Relaxed structures from a DFT study of W on Y's site in YAl3N4 (Cm)

They can include metastable forms and reference structures, such as a clean host or a free molecule. Learned potentials proposed many of the starting structures, and made any amorphous part.

A periodic cell (Al27N36WY8, net moment 1 μB), relaxed in DD-RSH-CAM:
72
Lattice="0 -9.8123 0 9.1326 0 5.0285 -8.6343 -4.9061 5.0669" pbc="T T T"
Y 0.013 -6.706 0.035
Y 0.014 -3.106 0.035
N 0.146 -8.464 1.347
N 0.131 -4.906 1.255
N 0.146 -1.349 1.347
Al 1.833 -8.261 2.101
Al 1.809 -4.905 2.057
Al 1.833 -1.549 2.1
Al -1.312 -4.908 2.402
Al -1.319 -11.375 2.462
Al -1.32 -8.253 2.461
N -1.186 -6.568 3.388
N 4.701 -4.909 3.437
N -1.186 -3.248 3.389
N -1.255 -9.814 3.535
N 4.757 -8.197 3.462
N 4.757 -1.62 3.462
N 1.281 -4.905 3.936
N 1.308 -11.433 3.977
N -4.652 -9.81 3.983
N 1.31 -8.188 3.978
N -4.657 -6.522 3.993
N -4.658 -3.287 3.994
Al 0.412 -6.553 4.437
Al 0.412 -3.257 4.436
Al -5.546 -11.448 4.494
Al 0.39 -9.811 4.506
Al -5.547 -8.174 4.494
Al 6.368 -8.14 4.471
Al 6.337 -4.905 4.46
Al 6.368 -1.67 4.472
Al -5.535 -4.905 4.562
Y -2.684 -6.547 5.024
Y 3.195 -4.907 5.047
Y -2.685 -3.268 5.023
Y -2.751 -9.814 5.108
Y 3.24 -8.172 5.062
Y 3.238 -1.642 5.061
N -2.581 -11.48 6.406
N 3.335 -9.814 6.393
N -2.583 -8.148 6.406
N 3.313 -6.525 6.422
N -2.541 -4.907 6.38
N 3.314 -3.289 6.422
N -5.86 -11.477 6.537
N 0.084 -9.811 6.532
N 6.017 -8.182 6.508
N -5.86 -8.146 6.538
N 0.095 -6.547 6.487
N 6 -4.905 6.515
N 0.098 -3.264 6.488
N 6.018 -1.629 6.507
N -5.746 -4.905 6.569
Al 5.04 -9.812 7.14
Al 5.036 -6.526 7.142
Al -0.826 -4.905 7.063
Al 5.035 -3.284 7.142
Al -0.876 -11.441 7.158
Al -0.877 -8.183 7.158
Al 1.824 -13.037 7.523
Al -4.051 -11.47 7.527
Al 1.858 -9.815 7.526
Al -4.051 -8.159 7.528
Al 1.824 -6.593 7.523
Al -4.005 -4.909 7.518
N 1.983 -11.431 8.502
N 1.982 -8.199 8.502
N 1.859 -4.908 8.572
N -1.415 -11.425 9.024
N -1.415 -8.197 9.024
N -1.313 -4.904 9.003
W 0.424 -4.906 9.877

A periodic cell (Al27N36WY8, charge -1, net moment 2 μB), relaxed in DD-RSH-CAM:
72
Lattice="0 -9.8123 0 9.1326 0 5.0285 -8.6343 -4.9061 5.0669" pbc="T T T"
N 0.136 -4.907 1.24
N 0.158 -8.427 1.316
N 0.139 -1.384 1.292
Al 1.812 -4.908 2.037
Al 1.843 -8.249 2.071
Al 1.815 -1.546 2.066
Al -1.303 -8.247 2.436
Al -1.306 -4.907 2.382
Al -1.305 -1.572 2.42
N 4.758 -8.185 3.446
N -1.172 -6.564 3.379
N 4.687 -4.899 3.435
N -1.189 -3.254 3.365
N -1.237 -9.816 3.505
N 4.721 -1.637 3.468
N 1.296 -4.899 3.922
N 1.303 -1.613 3.948
N -4.63 -9.813 3.968
N 1.309 -8.181 3.955
N -4.597 -6.549 3.99
N -4.623 -3.291 4.005
Al 0.424 -6.541 4.425
Al 0.405 -3.253 4.412
Al -5.525 -11.452 4.485
Al 0.396 -9.808 4.482
Al -5.521 -8.178 4.485
Al 6.382 -8.157 4.455
Al 6.326 -4.896 4.45
Al 6.337 -1.665 4.488
Al -5.5 -4.929 4.557
Y 3.244 -8.174 5.034
Y -2.644 -6.534 5.035
Y -2.65 -3.268 5.032
Y -2.731 -9.799 5.082
Y -8.608 -8.016 5.077
Y 3.199 -4.907 5.063
Y 3.209 -1.665 5.075
N -2.585 -11.454 6.389
N 3.353 -9.81 6.369
N -2.577 -8.148 6.408
N 3.345 -6.548 6.406
N -2.538 -4.902 6.394
N 3.296 -3.299 6.447
N 0.07 -3.243 6.423
N -5.842 -11.471 6.527
N 0.095 -9.799 6.521
N -5.849 -8.154 6.514
N 6.036 -8.184 6.504
N 0.11 -6.536 6.496
N 6.002 -4.909 6.503
N 6.003 -1.644 6.513
N -5.738 -4.908 6.564
Al -0.875 -11.435 7.136
Al 5.054 -9.818 7.124
Al 5.063 -6.543 7.136
Al -0.825 -4.871 7.133
Al -0.871 -8.168 7.16
Al 5.027 -3.287 7.153
Al -4.046 -11.459 7.52
Al 1.886 -9.808 7.512
Al -4.063 -8.158 7.518
Al 1.863 -6.589 7.524
Al -4.004 -4.914 7.525
Al 1.775 -13.083 7.588
N 2.022 -11.408 8.483
N 2.014 -8.2 8.487
N 1.988 -4.978 8.571
N -1.44 -11.404 8.995
N -1.422 -8.186 9.026
N -1.412 -4.951 9.031
W 0.438 -4.775 9.787
Y 0.505 -11.613 10.058

A periodic cell (Al27N36WY8, charge -2, net moment 1 μB), relaxed in DD-RSH-CAM:
72
Lattice="0 -9.8123 0 9.1326 0 5.0285 -8.6343 -4.9061 5.0669" pbc="T T T"
N 0.149 -4.908 1.222
N 0.163 -8.45 1.298
N 0.166 -1.363 1.299
N 3.019 -9.813 1.749
Al 1.816 -4.906 2.047
Al 1.851 -8.285 2.069
Al 1.853 -1.525 2.074
Al -1.299 -11.364 2.41
Al -1.3 -8.258 2.408
Al -1.308 -4.907 2.363
N -1.188 -6.563 3.337
N -1.184 -3.247 3.334
N -1.231 -9.812 3.51
N 4.824 -8.152 3.501
N 4.692 -4.909 3.48
N 4.82 -1.666 3.501
N -4.67 -9.806 3.941
N 1.317 -8.192 3.939
N 1.292 -4.905 3.931
N 1.317 -1.616 3.942
N 7.328 -9.813 4.043
N -4.572 -6.52 4.041
N -4.561 -3.276 4.041
Al 0.401 -6.581 4.39
Al 0.402 -3.229 4.389
Al -5.523 -11.48 4.457
Al 0.403 -9.81 4.482
Al 6.425 -8.175 4.502
Al -5.525 -8.137 4.457
Al 6.355 -4.904 4.475
Al 6.423 -1.636 4.503
Al -5.555 -4.895 4.789
Y -2.775 -9.816 5.041
Y 3.252 -8.155 5.015
Y 3.252 -1.655 5.02
Y -8.554 -11.628 5.055
Y -8.557 -7.999 5.062
Y -2.584 -6.531 5.083
Y 3.188 -4.904 5.102
Y -2.576 -3.284 5.086
N 0.007 -12.936 6.325
N 3.356 -9.81 6.325
N 0.005 -6.692 6.323
N -2.611 -11.427 6.402
N -2.614 -8.203 6.4
N 3.325 -6.551 6.441
N 3.325 -3.261 6.446
N -5.847 -11.471 6.532
N 0.093 -9.812 6.506
N -5.85 -8.151 6.531
N 6.025 -8.177 6.525
N -2.447 -4.91 6.459
N 5.998 -4.904 6.503
N 6.025 -1.629 6.526
Al -0.893 -11.406 7.121
Al 5.048 -9.808 7.109
Al -0.896 -8.219 7.12
Al 5.048 -6.53 7.188
Al -0.667 -4.907 7.175
Al 5.051 -3.275 7.189
Al 1.725 -12.984 7.415
Al 1.723 -6.644 7.404
Al -4.047 -11.456 7.541
Al 1.883 -9.809 7.473
Al -4.049 -8.174 7.541
Al -3.888 -4.909 7.625
N 1.197 -4.909 7.888
N 2.014 -11.409 8.433
N 2.01 -8.21 8.436
N -1.374 -11.422 9.021
N -1.374 -8.198 9.02
W 0.779 -4.907 9.721

A periodic cell (Al27N36WY8, charge -3), relaxed in DD-RSH-CAM:
72
Lattice="0 -9.8123 0 9.1326 0 5.0285 -8.6343 -4.9061 5.0669" pbc="T T T"
N 0.152 -4.906 1.207
N 0.144 -8.431 1.326
N 0.14 -1.38 1.328
N 3.01 -9.811 1.761
Al 1.811 -4.905 2.041
Al 1.839 -8.285 2.051
Al 1.836 -1.522 2.053
Al -1.314 -11.369 2.412
Al -1.311 -8.254 2.411
Al -1.297 -4.905 2.354
N -1.19 -6.553 3.342
N -1.189 -3.255 3.343
N -1.247 -9.811 3.519
N 4.812 -8.144 3.5
N 4.697 -4.909 3.49
N 4.806 -1.677 3.502
N -4.67 -9.805 3.933
N 1.313 -8.191 3.944
N 1.293 -4.904 3.933
N 1.313 -1.615 3.946
N 7.275 -9.816 4.02
N -4.538 -6.533 4.029
N -4.531 -3.264 4.031
Al -5.521 -11.491 4.444
Al -5.524 -8.125 4.444
Al 0.396 -6.582 4.396
Al 0.396 -3.227 4.396
Al 0.395 -9.81 4.476
Al 6.428 -8.192 4.494
Al 6.373 -4.905 4.479
Al 6.424 -1.623 4.496
Al -5.59 -4.902 4.78
Y -8.529 -11.657 5.044
Y -2.787 -9.816 5.046
Y 3.248 -8.145 5.016
Y -8.53 -7.965 5.05
Y 3.245 -1.665 5.022
Y -2.575 -6.538 5.091
Y 3.187 -4.903 5.109
Y -2.57 -3.282 5.095
N -0.003 -12.933 6.327
N 3.359 -9.809 6.308
N -0.002 -6.698 6.326
N -2.612 -11.422 6.411
N -2.614 -8.209 6.41
N 3.327 -6.545 6.448
N -5.844 -11.464 6.529
N 0.09 -9.813 6.499
N -5.847 -8.156 6.527
N 6.019 -8.178 6.525
N -2.464 -4.913 6.457
N 6.007 -4.903 6.498
N 3.327 -3.267 6.454
N 6.016 -1.628 6.527
Al -0.891 -11.407 7.125
Al 5.045 -9.808 7.106
Al -0.892 -8.22 7.125
Al 5.059 -6.532 7.187
Al -0.688 -4.907 7.217
Al 5.06 -3.272 7.19
Al 1.732 -6.644 7.439
Al 1.736 -12.984 7.452
Al -4.051 -11.452 7.543
Al 1.88 -9.81 7.456
Al -4.054 -8.178 7.543
Al -3.894 -4.911 7.63
N 1.186 -4.909 7.868
N 2.027 -11.386 8.412
N 2.022 -8.233 8.413
N -1.368 -11.43 9.023
N -1.367 -8.193 9.024
W 0.907 -4.9 9.704

A periodic cell (Al27N36WY8, charge -1), relaxed in DD-RSH-CAM:
72
Lattice="0 -9.8123 0 9.1326 0 5.0285 -8.6343 -4.9061 5.0669" pbc="T T T"
Y 0 -6.732 0.045
Y -0.025 -3.058 0.025
N 0.13 -4.906 1.24
N 0.191 -8.462 1.358
N 0.181 -1.369 1.408
Al 1.807 -4.9 2.045
Al 1.856 -8.27 2.106
Al 1.86 -1.547 2.115
Al -1.297 -4.91 2.405
Al -1.308 -11.388 2.473
Al -1.29 -8.259 2.452
N -1.175 -6.572 3.385
N 4.697 -4.915 3.438
N -1.179 -3.259 3.405
N -1.236 -9.815 3.542
N 4.757 -8.189 3.46
N 4.787 -1.627 3.463
N 1.283 -4.906 3.928
N 1.339 -11.439 4.002
N -4.664 -9.805 3.994
N 1.332 -8.191 3.992
N -4.683 -6.511 3.997
N -4.677 -3.286 3.999
Al 6.397 -8.146 4.444
Al 0.418 -6.558 4.439
Al 6.336 -4.915 4.447
Al 0.423 -3.254 4.447
Al 6.449 -1.662 4.445
Al -5.558 -11.447 4.501
Al 0.411 -9.815 4.511
Al -5.563 -8.166 4.505
Al -5.601 -4.896 4.567
Y -2.698 -6.549 4.999
Y 3.189 -4.905 5.046
Y -2.702 -3.262 5.01
Y -2.751 -9.816 5.097
Y 3.254 -8.167 5.077
Y 3.277 -1.636 5.068
N -2.544 -4.908 6.336
N -2.578 -11.477 6.402
N 3.337 -9.811 6.409
N -2.58 -8.149 6.386
N 3.304 -6.514 6.43
N 3.315 -3.288 6.42
N -5.845 -11.469 6.535
N 0.092 -9.812 6.527
N 6.016 -8.183 6.523
N -5.84 -8.148 6.546
N 0.097 -6.546 6.46
N 6.002 -4.905 6.525
N 0.107 -3.259 6.468
N 6.016 -1.629 6.545
N -5.717 -4.908 6.585
Al -0.823 -4.901 7.029
Al -0.869 -11.443 7.149
Al -0.873 -8.185 7.14
Al 5.023 -6.521 7.149
Al 5.042 -9.81 7.155
Al 5.03 -3.284 7.152
Al 1.824 -13.059 7.536
Al -4.049 -11.469 7.525
Al 1.853 -9.809 7.537
Al -4.031 -8.16 7.533
Al -3.975 -4.911 7.522
Al 1.808 -6.546 7.561
N 1.969 -11.438 8.509
N 1.971 -8.185 8.509
N 1.805 -4.879 8.586
N -1.39 -4.873 8.875
N -1.415 -11.417 9.009
N -1.429 -8.24 8.983
W 0.225 -4.986 9.921

A periodic cell (Al27N36WY8, charge -2, net moment 3 μB), relaxed in DD-RSH-CAM:
72
Lattice="0 -9.8123 0 9.1326 0 5.0285 -8.6343 -4.9061 5.0669" pbc="T T T"
N 0.146 -8.375 1.293
N 0.155 -4.909 1.257
N 0.155 -1.43 1.284
N 3.032 -9.813 1.756
Al 1.861 -8.272 2.052
Al 1.838 -4.907 2.06
Al 1.866 -1.539 2.058
Al -1.325 -8.243 2.403
Al -1.321 -4.908 2.382
Al -1.32 -1.566 2.399
N -1.196 -6.559 3.344
N -1.189 -3.251 3.339
N -1.227 -9.814 3.486
N 4.819 -8.143 3.502
N 4.702 -4.909 3.473
N 4.814 -1.677 3.504
N -4.69 -9.804 3.938
N 1.314 -8.194 3.918
N 1.3 -4.905 3.934
N 1.315 -1.615 3.92
N -4.569 -6.515 4.042
N -4.55 -3.275 4.042
N 7.301 -9.812 4.058
Al 0.398 -6.585 4.387
Al 0.402 -3.226 4.387
Al -5.528 -11.49 4.455
Al 0.403 -9.81 4.463
Al 6.419 -8.194 4.511
Al -5.53 -8.126 4.456
Al 6.355 -4.905 4.468
Al 6.416 -1.617 4.511
Al -5.534 -4.887 4.793
Y -2.78 -9.816 5.022
Y 3.242 -8.157 5.008
Y 3.242 -1.655 5.016
Y -8.564 -11.563 5.061
Y -8.57 -8.067 5.066
Y -2.578 -6.525 5.095
Y 3.203 -4.905 5.092
Y -2.563 -3.291 5.099
N 0.011 -12.914 6.313
N 3.346 -9.809 6.326
N 0.01 -6.716 6.31
N -2.604 -11.416 6.395
N -2.608 -8.213 6.393
N 3.33 -6.551 6.427
N 3.333 -3.264 6.435
N -5.837 -11.465 6.527
N 0.099 -9.812 6.498
N -5.84 -8.156 6.526
N 6.013 -8.173 6.536
N -2.441 -4.912 6.47
N 6.003 -4.904 6.499
N 6.014 -1.631 6.534
Al -0.884 -11.398 7.112
Al 5.037 -9.807 7.109
Al -0.887 -8.227 7.109
Al 5.046 -6.53 7.188
Al -0.662 -4.908 7.226
Al 5.053 -3.275 7.19
Al 1.724 -13.022 7.381
Al 1.719 -6.611 7.369
Al -4.035 -11.454 7.537
Al 1.877 -9.81 7.471
Al -4.037 -8.177 7.538
Al -3.875 -4.91 7.638
N 1.147 -4.913 7.897
N 1.998 -11.436 8.428
N 1.992 -8.182 8.433
N -1.371 -11.428 9.018
N -1.372 -8.193 9.016
W 0.868 -4.898 9.867

A periodic cell (Al27N36WY8, net moment 3 μB), relaxed in DD-RSH-CAM:
72
Lattice="0 -9.8123 0 9.1326 0 5.0285 -8.6343 -4.9061 5.0669" pbc="T T T"
Y 0.018 -3.196 0.02
N 0.109 -1.417 1.235
N 0.146 -8.366 1.323
N 0.135 -4.916 1.291
Al 1.864 -8.222 2.09
Al 1.822 -4.91 2.071
Al 1.81 -1.568 2.055
Al -1.327 -4.907 2.416
Al -1.331 -1.581 2.418
Al -1.341 -8.225 2.457
N -1.193 -6.562 3.406
N 4.692 -4.903 3.442
N -1.2 -3.248 3.385
N -1.234 -9.813 3.483
N 4.747 -8.193 3.46
N 4.722 -1.635 3.475
N 1.286 -4.903 3.947
N 1.28 -1.621 3.927
N -4.639 -9.813 3.979
N 1.3 -8.179 3.952
N -4.617 -6.543 3.998
N -4.638 -3.291 4.007
Al 0.409 -6.543 4.447
Al 0.396 -3.261 4.428
Al -5.53 -11.452 4.491
Al 0.389 -9.809 4.474
Al -5.529 -8.178 4.491
Al 6.359 -8.163 4.472
Al -5.513 -4.927 4.55
Al 6.317 -4.9 4.46
Al 6.328 -1.668 4.505
Y 3.229 -8.174 5.048
Y -2.673 -3.281 5.044
Y -2.726 -9.81 5.078
Y -2.669 -6.54 5.056
Y 3.199 -4.904 5.066
Y 3.191 -1.655 5.063
N -2.583 -11.464 6.393
N 3.341 -9.813 6.376
N -2.58 -8.164 6.411
N 3.337 -6.538 6.414
N -2.54 -4.909 6.421
N 3.298 -3.289 6.44
N -5.842 -11.467 6.544
N 0.09 -9.81 6.519
N -5.863 -8.154 6.524
N 6.023 -8.181 6.51
N 0.106 -6.541 6.522
N 6 -4.908 6.512
N 0.083 -3.264 6.482
N 5.998 -1.642 6.52
N -5.768 -4.905 6.563
Al -0.877 -11.448 7.143
Al 5.04 -9.818 7.134
Al 5.052 -6.536 7.147
Al -0.873 -8.179 7.16
Al -0.831 -4.891 7.15
Al 5.023 -3.283 7.156
Al -4.039 -11.46 7.529
Al 1.875 -9.812 7.511
Al -4.057 -8.163 7.527
Al 1.862 -6.582 7.521
Al -4.019 -4.916 7.534
Al 1.799 -13.086 7.574
N 2.006 -11.42 8.495
N 1.995 -8.192 8.497
N 1.949 -4.961 8.593
N -1.439 -11.423 9.01
N -1.417 -8.185 9.033
N -1.355 -4.949 9.073
W 0.467 -14.554 9.935
Y 0.498 -11.537 10.069
